Relaxed structures from a DFT study of interstitial Cl in amorphous In-Ga-Zn oxide (In:Ga:Zn = 1:3:6)

They can include metastable forms and reference structures, such as a clean host or a free molecule. Learned potentials proposed many of the starting structures, and made any amorphous part.

A periodic cell (ClGa21In7O84Zn42, charge -1), relaxed in r2SCAN:
155
Lattice="12.5908 0 0 0 12.5908 0 0 0 12.5908" pbc="T T T"
O 7.712 7.409 0.227
O 2.621 7.631 0.201
Zn 1.484 0.397 0.303
Ga 1.243 6.49 0.442
O 11.171 4.234 0.619
O 10.693 9.227 0.625
Zn 0.325 3.407 0.928
Zn 10.715 7.274 1.039
Ga 11.765 10.68 1.103
O 7.734 0.289 1.212
Ga 9.53 0.755 1.168
O 1.616 4.918 1.315
Zn 8.96 10.181 1.258
Zn 4.696 10.95 1.374
O 10.293 11.724 1.424
O 8.347 4.063 1.456
O 5.42 9.073 1.529
O 3.792 2.206 1.573
Ga 6.604 3.279 1.599
In 7.572 6.128 1.802
O 12.581 7.007 1.782
O 2.923 10.243 1.79
In 3.5 8.299 1.948
O 5.876 4.912 2.03
Zn 2.962 3.795 2.08
O 1.74 0.17 2.299
Zn 10.116 3.764 2.353
O 9.504 6.644 2.359
O 9.936 1.802 2.639
O 0.093 10.246 2.639
Zn 6.734 0.419 2.869
O 1.025 3.095 2.891
O 4.99 12.133 2.869
Zn 3.584 0.965 2.977
Zn 0.317 5.178 2.985
O 8.12 10.085 3.005
Ga 1.763 10.972 2.989
O 6.544 2.313 3.126
Zn 6.519 8.975 3.213
Zn 0.615 1.322 3.32
O 3.45 6.772 3.263
Zn 12.51 8.395 3.295
Zn 4.947 5.639 3.532
O 11.17 4.665 3.648
O 6.778 7.033 3.609
O 3.71 4.008 3.909
Ga 10.197 6.183 3.979
Ga 10.154 1.137 4.314
O 1.543 8.469 4.356
O 11.124 7.666 4.511
O 11.949 1.03 4.628
O 5.381 9.561 4.649
Ga 8.393 10.98 4.572
In 5.359 2.917 4.696
Zn 2.011 3.661 4.727
O 2.493 11.159 4.665
O 7.381 12.539 4.66
O 1.119 5.486 4.841
Ga 2.348 6.903 4.757
O 4.105 1.176 4.897
In 4.619 11.481 4.851
O 9.989 11.928 4.925
O 8.946 5.437 5.131
Ga 7.269 6.174 5.18
O 5.851 4.972 5.272
O 9.29 2.142 5.607
Zn 1.648 9.808 5.819
O 12.293 10.18 5.869
O 7.983 9.935 6.009
Ga 7.826 1.079 6.107
O 1.598 2.526 6.142
Zn 12.31 2.16 6.171
Ga 11.371 11.716 6.192
O 3.301 6.706 6.284
Zn 6.194 8.934 6.265
O 6.415 2.228 6.364
Zn 9.65 4.013 6.366
In 11.248 8.472 6.407
Zn 4.612 5.281 6.73
Zn 0.188 5.521 6.661
O 7.112 7.185 6.683
O 11.561 3.851 6.834
O 5.014 11.817 6.855
In 4.088 1.234 7.079
O 12.165 0.443 7.179
O 3.955 3.464 7.365
O 12.585 7.307 7.372
O 8.088 0.083 7.633
O 2.292 9.26 7.596
Ga 8.807 10.062 7.629
O 9.601 8.332 7.676
O 4.929 8.909 7.744
O 10.419 10.974 7.702
Zn 2.068 3.369 7.802
Ga 3.533 7.677 7.871
O 2.635 12.532 7.912
O 9.236 5.275 7.986
Ga 8.41 6.928 7.99
Zn 3.622 10.746 7.97
Zn 6.606 2.761 8.26
Ga 0.96 0.368 8.385
O 0.996 4.9 8.413
O 4.552 6.134 8.485
O 8.531 2.675 8.668
Zn 12.111 3.532 8.701
In 6.324 12.184 8.653
O 5.303 1.408 8.828
Zn 0.872 8.341 8.752
O 7.515 10.196 8.919
O 0.947 2.112 9.071
Zn 8.9 0.934 9.318
Zn 4.359 4.166 9.251
O 6.24 4.25 9.416
Zn 5.827 9.31 9.413
Ga 11.103 11.502 9.375
Ga 9.191 4.159 9.452
O 2.46 7.317 9.535
O 4.85 11.05 9.544
O 0.366 11.578 9.508
O 7.644 7.175 9.638
O 10.708 0.635 9.785
Ga 1.819 5.6 9.942
Zn 5.834 6.505 9.88
O 10.931 3.784 10.176
O 2.783 4.047 10.303
O 0.16 8.932 10.44
O 10.248 10.301 10.449
O 7.606 12.511 10.541
Zn 8.412 10.6 10.615
Zn 1.948 2.362 10.787
O 5.235 8.303 10.898
Ga 0.945 10.502 10.948
Zn 3.84 11.813 10.948
O 8.456 4.623 11.104
Zn 3.282 8.388 11.104
O 2.712 10.245 11.073
Zn 11.408 1.737 11.178
Zn 6.578 3.829 11.225
Zn 11.001 8.695 11.202
Zn 8.54 6.663 11.272
O 0.673 5.862 11.375
Zn 11.441 5.215 11.47
O 2.927 0.85 11.577
O 10.453 6.886 11.659
Cl 5.063 5.54 11.905
O 0.485 2.024 12.168
O 9.812 1.733 12.273
Ga 6.995 12.21 12.262
Zn 9.399 3.58 12.439
Zn 6.361 8.698 12.427
O 7.595 10.371 12.377
O 0.324 11.419 12.448
O 6.231 2.516 12.54
O 5.172 12.146 12.488
Zn 4.537 1.519 12.566

A periodic cell (ClGa21In7O84Zn42, charge -1), relaxed in HSE06:
155
Lattice="12.5908 0 0 0 12.5908 0 0 0 12.5908" pbc="T T T"
O 7.692 7.376 0.216
O 2.626 7.624 0.204
Zn 1.494 0.398 0.304
Ga 1.247 6.487 0.444
O 11.17 4.23 0.612
O 10.703 9.234 0.63
Zn 0.329 3.416 0.91
Zn 10.718 7.279 1.034
Ga 11.772 10.683 1.103
O 7.732 0.275 1.213
Ga 9.521 0.754 1.179
O 1.616 4.919 1.311
Zn 8.971 10.199 1.269
Zn 4.704 10.948 1.402
O 10.306 11.733 1.416
O 8.345 4.066 1.466
O 5.429 9.071 1.533
O 3.744 2.182 1.563
Ga 6.603 3.297 1.599
In 7.577 6.128 1.803
O 12.585 7.012 1.772
O 2.937 10.224 1.817
In 3.522 8.29 1.925
O 5.88 4.931 2.014
Zn 2.956 3.785 2.084
O 1.738 0.157 2.306
O 9.498 6.653 2.349
Zn 10.12 3.746 2.354
O 0.098 10.246 2.635
O 9.91 1.791 2.653
Zn 6.738 0.432 2.881
O 1.026 3.104 2.889
O 4.998 12.13 2.896
Zn 3.593 0.961 2.985
Zn 0.318 5.171 2.989
O 8.138 10.088 3.022
Ga 1.764 10.966 2.987
O 6.5 2.323 3.112
Zn 6.535 8.976 3.221
Zn 0.614 1.327 3.302
O 3.465 6.803 3.272
Zn 12.508 8.392 3.289
Zn 4.948 5.64 3.524
O 11.162 4.679 3.634
O 6.796 7.031 3.604
O 3.72 4.008 3.904
Ga 10.185 6.189 3.964
Ga 10.155 1.129 4.325
O 1.516 8.455 4.381
O 11.107 7.668 4.502
O 11.945 1.069 4.606
Ga 8.412 10.988 4.582
O 7.445 12.57 4.647
In 5.358 2.922 4.702
Zn 2.016 3.664 4.724
O 5.4 9.572 4.652
O 2.488 11.142 4.665
O 1.131 5.488 4.838
Ga 2.351 6.907 4.754
O 4.109 1.187 4.908
In 4.594 11.461 4.854
O 10.018 11.92 4.932
O 8.945 5.442 5.121
Ga 7.269 6.17 5.175
O 5.845 4.981 5.265
O 9.306 2.142 5.617
Zn 1.624 9.802 5.824
O 12.27 10.159 5.918
O 7.992 9.955 6.019
Ga 7.834 1.1 6.111
O 1.604 2.534 6.141
Zn 12.321 2.156 6.162
Ga 11.353 11.695 6.229
O 6.438 2.26 6.345
O 3.295 6.708 6.282
Zn 6.204 8.941 6.269
Zn 9.664 4.02 6.354
In 11.247 8.437 6.395
Zn 4.595 5.276 6.723
Zn 0.198 5.511 6.664
O 7.131 7.189 6.669
O 11.568 3.849 6.834
O 5.003 11.815 6.839
In 4.078 1.226 7.07
O 12.173 0.433 7.165
O 3.952 3.459 7.367
O 12.568 7.294 7.379
O 8.068 0.104 7.635
O 2.298 9.256 7.597
Ga 8.812 10.048 7.637
O 9.606 8.327 7.658
O 4.93 8.904 7.741
O 10.396 10.995 7.733
Zn 2.065 3.359 7.808
Ga 3.536 7.676 7.865
O 2.625 12.538 7.899
O 9.23 5.269 7.984
Ga 8.415 6.922 7.982
Zn 3.617 10.752 7.97
Zn 6.596 2.762 8.256
Ga 0.955 0.366 8.379
O 0.999 4.895 8.419
O 4.556 6.139 8.476
In 6.319 12.184 8.637
O 8.514 2.675 8.693
Zn 12.11 3.537 8.702
Zn 0.877 8.331 8.746
O 5.3 1.395 8.791
O 7.518 10.196 8.917
O 0.942 2.104 9.066
Zn 4.35 4.182 9.245
Zn 8.889 0.932 9.323
O 6.227 4.243 9.42
Zn 5.816 9.323 9.407
Ga 11.101 11.507 9.396
Ga 9.186 4.158 9.451
O 2.461 7.304 9.528
O 4.852 11.064 9.533
O 0.361 11.591 9.517
O 7.653 7.164 9.626
O 10.698 0.634 9.798
Ga 1.816 5.594 9.944
Zn 5.838 6.504 9.873
O 10.925 3.799 10.17
O 2.775 4.043 10.298
O 0.161 8.945 10.427
O 10.244 10.305 10.457
O 7.59 12.503 10.546
Zn 8.408 10.609 10.612
Zn 1.948 2.348 10.78
O 5.241 8.308 10.893
Ga 0.95 10.505 10.944
Zn 3.849 11.798 10.961
O 8.458 4.619 11.102
Zn 3.282 8.378 11.098
O 2.711 10.238 11.066
Zn 11.398 1.733 11.194
Zn 6.575 3.844 11.23
Zn 11.012 8.705 11.207
Zn 8.544 6.655 11.266
O 0.678 5.865 11.378
Zn 11.442 5.225 11.464
O 2.935 0.844 11.572
O 10.453 6.895 11.655
Cl 5.041 5.539 11.889
O 0.487 2.019 12.168
O 9.811 1.736 12.294
Ga 6.994 12.195 12.267
Zn 9.394 3.584 12.445
Zn 6.368 8.69 12.429
O 7.603 10.367 12.38
O 6.221 2.534 12.549
O 0.337 11.408 12.452
O 5.175 12.136 12.501
Zn 4.54 1.515 12.576
